Relaxed point defects in Na2AgSb (Cmcm)

Each is one defect in a periodic cell, named by the atoms that it adds and removes. Nearby atoms may have rearranged, and its site needn't be the most stable one. Unless it was free, the lattice is the bulk crystal's, which may come from another functional.

One Ag vacancy (Ag15Na32Sb16, net moment 0.9 μB), relaxed in r2SCAN+rVV10:
63
Lattice="9.1616 -7.8653 0 -9.1616 -7.8653 0 0 23.596 -11.4035" pbc="T T T"
Na -2.94 9.022 -9.983
Na 2.94 9.022 -9.983
Sb 0 10.102 -10.034
Na -1.622 12.932 -9.988
Na 1.622 12.932 -9.988
Na -7.53 12.964 -9.978
Na 7.53 12.964 -9.978
Sb -4.574 14.092 -9.977
Sb 4.574 14.092 -9.977
Na -2.955 16.9 -9.978
Na 2.955 16.9 -9.978
Sb 0 18.012 -9.96
Ag 0 7.871 -8.595
Ag -4.583 11.795 -8.553
Ag 4.583 11.795 -8.553
Ag 0 15.706 -8.547
Na -1.628 10.616 -7.152
Na 1.628 10.616 -7.152
Na -1.625 2.761 -7.118
Na 1.625 2.761 -7.118
Sb 0 5.58 -7.139
Na -6.209 6.686 -7.13
Na -2.952 6.7 -7.132
Na 2.952 6.7 -7.132
Na 6.209 6.686 -7.13
Sb -4.585 9.5 -7.124
Sb 4.585 9.5 -7.124
Sb 0 13.413 -7.115
Ag 0 -0.001 -5.697
Ag -4.578 3.933 -5.702
Ag 4.578 3.933 -5.702
Ag 0 7.867 -5.706
Sb 0 -5.548 -4.289
Na -1.628 -2.751 -4.252
Na 1.628 -2.751 -4.252
Sb -4.585 -1.635 -4.279
Sb 4.585 -1.635 -4.279
Na -6.209 1.18 -4.274
Na -2.952 1.166 -4.272
Na 2.952 1.166 -4.272
Na 6.209 1.18 -4.274
Sb 0 2.285 -4.264
Na -1.625 5.104 -4.285
Na 1.625 5.104 -4.285
Ag 0 -7.841 -2.856
Ag -4.583 -3.929 -2.851
Ag 4.583 -3.929 -2.851
Ag 0 -0.006 -2.808
Sb 0 -10.146 -1.443
Na -2.955 -9.035 -1.426
Na 2.955 -9.035 -1.426
Sb -4.574 -6.226 -1.427
Sb 4.574 -6.226 -1.427
Na -7.53 -5.099 -1.426
Na -1.622 -5.067 -1.416
Na 1.622 -5.067 -1.416
Na 7.53 -5.099 -1.426
Sb 0 -2.237 -1.369
Na -2.94 -1.157 -1.42
Na 2.94 -1.157 -1.42
Ag 0 -7.865 0
Ag -4.581 -3.933 0
Ag 4.581 -3.933 0
